Relaxed surfaces of WRuB4 (P-6m2)

Miller indices refer to the conventional cell with roughly a = 2.9 Å, c = 7.5 Å. A slab's termination, or an adsorbate's site, needn't be the most stable one. Unless it was free, the lattice is the bulk crystal's, which may come from another functional.

A (0001) slab (8 B, 2 Ru and 2 W atoms), relaxed in r2SCAN with the first 6 atoms held:
12
Lattice="2.9154 0 0 -1.4577 2.5248 0 0 0 28.218" pbc="T T F"
Ru 1.458 0.842 6.249
B 0 1.683 7.594
B 1.458 0.842 8.316
W 0 1.683 9.864
B 1.458 0.842 11.427
B 0 1.683 12.11
Ru 1.458 0.842 13.587
B 0 1.683 15.124
B 1.458 0.842 15.775
W 0 1.683 17.341
B 1.458 0.842 19.006
B 0 1.683 19.45

A (0001) slab (8 B, 2 Ru and 2 W atoms), relaxed in r2SCAN with the first 6 atoms held:
12
Lattice="2.9154 0 0 -1.4577 2.5248 0 0 0 28.218" pbc="T T F"
B 0 1.683 6.268
B 1.458 0.842 6.713
W 0 1.683 8.377
B 1.458 0.842 9.929
B 0 1.683 10.612
Ru 1.458 0.842 12.11
B 0 1.683 13.582
B 1.458 0.842 14.285
W 0 1.683 15.841
B 1.458 0.842 17.388
B 0 1.683 18.11
Ru 1.458 0.842 19.455

A (0001) slab with H2O added as an adsorbate (56 B, 2 H, 1 O, 14 Ru and 14 W atoms), relaxed in r2SCAN with the first 42 atoms held:
87
Lattice="-1.4577 7.5745 0 -7.2886 2.5248 0 0 0 28.218" pbc="T T F"
Ru -1.458 0.842 6.249
Ru -5.831 3.366 6.249
Ru -2.915 3.366 6.249
Ru -7.289 5.891 6.249
Ru -4.373 5.891 6.249
Ru -1.458 5.891 6.249
Ru -5.831 8.416 6.249
B -2.915 1.683 7.594
B -7.289 4.208 7.594
B -4.373 4.208 7.594
B -1.458 4.208 7.594
B -5.831 6.733 7.594
B -2.915 6.733 7.594
B -7.289 9.258 7.594
B -1.458 0.842 8.316
B -5.831 3.366 8.316
B -2.915 3.366 8.316
B -7.289 5.891 8.316
B -4.373 5.891 8.316
B -1.458 5.891 8.316
B -5.831 8.416 8.316
W -2.915 1.683 9.864
W -7.289 4.208 9.864
W -4.373 4.208 9.864
W -1.458 4.208 9.864
W -5.831 6.733 9.864
W -2.915 6.733 9.864
W -7.289 9.258 9.864
B -1.458 0.842 11.427
B -5.831 3.366 11.427
B -2.915 3.366 11.427
B -7.289 5.891 11.427
B -4.373 5.891 11.427
B -1.458 5.891 11.427
B -5.831 8.416 11.427
B -2.915 1.683 12.11
B -7.289 4.208 12.11
B -4.373 4.208 12.11
B -1.458 4.208 12.11
B -5.831 6.733 12.11
B -2.915 6.733 12.11
B -7.289 9.258 12.11
Ru -1.454 0.839 13.601
Ru -5.831 3.369 13.617
Ru -2.924 3.369 13.595
Ru -7.286 5.882 13.595
Ru -4.377 5.89 13.599
Ru -1.452 5.896 13.594
Ru -5.829 8.419 13.598
B -2.924 1.697 15.093
B -7.274 4.206 15.126
B -4.383 4.197 15.124
B -1.458 4.205 15.088
B -5.837 6.716 15.098
B -2.899 6.737 15.097
B -7.294 9.274 15.12
B -1.455 0.851 15.783
B -5.83 3.364 15.846
B -2.907 3.359 15.781
B -7.283 5.902 15.782
B -4.362 5.883 15.78
B -1.469 5.885 15.777
B -5.842 8.414 15.778
W -2.931 1.631 17.288
W -1.456 4.206 17.265
W -5.774 6.748 17.288
W -2.955 6.771 17.296
W -7.319 4.225 17.401
W -4.341 4.224 17.391
W -7.296 9.222 17.364
B -5.828 3.403 18.762
B -1.562 0.77 19.026
B -4.394 6.019 19.028
B -5.72 8.373 18.993
B -1.425 2.476 19.076
B -2.942 3.334 19.057
B -2.982 5.045 19.067
B -7.248 5.894 19.074
B -1.483 5.924 19.059
B -7.266 7.638 19.052
B -1.465 4.206 19.539
B -5.84 6.724 19.543
B -2.953 1.711 19.554
B -2.878 6.75 19.565
O -5.809 3.204 20.257
H -6.605 2.651 20.479
H -4.984 2.687 20.465

A (0001) slab with NH3 added as an adsorbate (56 B, 3 H, 1 N, 14 Ru and 14 W atoms), relaxed in r2SCAN with the first 42 atoms held:
88
Lattice="-1.4577 7.5745 0 -7.2886 2.5248 0 0 0 28.218" pbc="T T F"
Ru -1.458 0.842 6.249
Ru -5.831 3.366 6.249
Ru -2.915 3.366 6.249
Ru -7.289 5.891 6.249
Ru -4.373 5.891 6.249
Ru -1.458 5.891 6.249
Ru -5.831 8.416 6.249
B -2.915 1.683 7.594
B -7.289 4.208 7.594
B -4.373 4.208 7.594
B -1.458 4.208 7.594
B -5.831 6.733 7.594
B -2.915 6.733 7.594
B -7.289 9.258 7.594
B -1.458 0.842 8.316
B -5.831 3.366 8.316
B -2.915 3.366 8.316
B -7.289 5.891 8.316
B -4.373 5.891 8.316
B -1.458 5.891 8.316
B -5.831 8.416 8.316
W -2.915 1.683 9.864
W -7.289 4.208 9.864
W -4.373 4.208 9.864
W -1.458 4.208 9.864
W -5.831 6.733 9.864
W -2.915 6.733 9.864
W -7.289 9.258 9.864
B -1.458 0.842 11.427
B -5.831 3.366 11.427
B -2.915 3.366 11.427
B -7.289 5.891 11.427
B -4.373 5.891 11.427
B -1.458 5.891 11.427
B -5.831 8.416 11.427
B -2.915 1.683 12.11
B -7.289 4.208 12.11
B -4.373 4.208 12.11
B -1.458 4.208 12.11
B -5.831 6.733 12.11
B -2.915 6.733 12.11
B -7.289 9.258 12.11
Ru -1.455 0.838 13.599
Ru -5.831 3.366 13.616
Ru -2.924 3.369 13.594
Ru -7.286 5.883 13.594
Ru -4.377 5.891 13.599
Ru -1.452 5.897 13.594
Ru -5.829 8.42 13.599
B -2.925 1.697 15.097
B -7.273 4.205 15.123
B -4.383 4.196 15.123
B -1.458 4.208 15.087
B -5.838 6.718 15.097
B -2.899 6.735 15.097
B -7.294 9.273 15.123
B -1.454 0.852 15.78
B -5.831 3.366 15.844
B -2.907 3.358 15.78
B -7.286 5.903 15.78
B -4.366 5.883 15.78
B -1.469 5.888 15.78
B -5.842 8.414 15.78
W -2.928 1.63 17.292
W -1.458 4.208 17.264
W -5.778 6.749 17.292
W -2.956 6.771 17.292
W -7.315 4.227 17.385
W -4.344 4.222 17.385
W -7.292 9.225 17.385
B -5.831 3.366 18.771
B -1.556 0.764 19.014
B -4.391 6.015 19.014
B -5.715 8.37 19.014
B -1.416 2.472 19.061
B -2.932 3.328 19.056
B -2.982 5.039 19.061
B -7.247 5.896 19.056
B -1.483 5.925 19.056
B -7.264 7.637 19.061
B -1.458 4.208 19.538
B -2.933 1.701 19.552
B -5.837 6.709 19.552
B -2.891 6.74 19.552
N -5.831 3.366 20.309
H -6.675 2.887 20.65
H -4.994 2.875 20.65
H -5.824 4.337 20.65

A (0001) slab (56 B, 14 Ru and 14 W atoms), relaxed in r2SCAN with the first 42 atoms held:
84
Lattice="-1.4577 7.5745 0 -7.2886 2.5248 0 0 0 28.218" pbc="T T F"
Ru -1.458 0.842 6.249
Ru -5.831 3.366 6.249
Ru -2.915 3.366 6.249
Ru -7.289 5.891 6.249
Ru -4.373 5.891 6.249
Ru -1.458 5.891 6.249
Ru -5.831 8.416 6.249
B -2.915 1.683 7.594
B -7.289 4.208 7.594
B -4.373 4.208 7.594
B -1.458 4.208 7.594
B -5.831 6.733 7.594
B -2.915 6.733 7.594
B -7.289 9.258 7.594
B -1.458 0.842 8.316
B -5.831 3.366 8.316
B -2.915 3.366 8.316
B -7.289 5.891 8.316
B -4.373 5.891 8.316
B -1.458 5.891 8.316
B -5.831 8.416 8.316
W -2.915 1.683 9.864
W -7.289 4.208 9.864
W -4.373 4.208 9.864
W -1.458 4.208 9.864
W -5.831 6.733 9.864
W -2.915 6.733 9.864
W -7.289 9.258 9.864
B -1.458 0.842 11.427
B -5.831 3.366 11.427
B -2.915 3.366 11.427
B -7.289 5.891 11.427
B -4.373 5.891 11.427
B -1.458 5.891 11.427
B -5.831 8.416 11.427
B -2.915 1.683 12.11
B -7.289 4.208 12.11
B -4.373 4.208 12.11
B -1.458 4.208 12.11
B -5.831 6.733 12.11
B -2.915 6.733 12.11
B -7.289 9.258 12.11
Ru -1.454 0.84 13.597
Ru -5.831 3.366 13.618
Ru -2.924 3.369 13.592
Ru -7.286 5.883 13.592
Ru -4.376 5.889 13.597
Ru -1.451 5.898 13.592
Ru -5.831 8.42 13.597
B -2.926 1.696 15.098
B -7.275 4.208 15.127
B -4.38 4.197 15.127
B -1.458 4.208 15.096
B -5.837 6.717 15.098
B -2.899 6.736 15.098
B -7.295 9.269 15.127
B -1.455 0.854 15.778
B -5.831 3.366 15.843
B -2.903 3.356 15.779
B -7.286 5.907 15.779
B -4.364 5.883 15.778
B -1.473 5.886 15.779
B -5.842 8.412 15.778
W -2.936 1.628 17.289
W -1.458 4.208 17.276
W -5.773 6.743 17.289
W -2.953 6.778 17.289
W -7.329 4.239 17.385
W -4.326 4.228 17.385
W -7.295 9.207 17.385
B -5.831 3.366 18.584
B -1.549 0.762 19.003
B -4.396 6.01 19.003
B -5.717 8.377 19.003
B -1.416 2.475 19.074
B -2.932 3.327 19.075
B -2.979 5.039 19.074
B -7.246 5.897 19.075
B -1.484 5.925 19.075
B -7.266 7.635 19.074
B -2.918 1.684 19.539
B -5.831 6.731 19.539
B -2.914 6.734 19.539
B -1.458 4.208 19.553
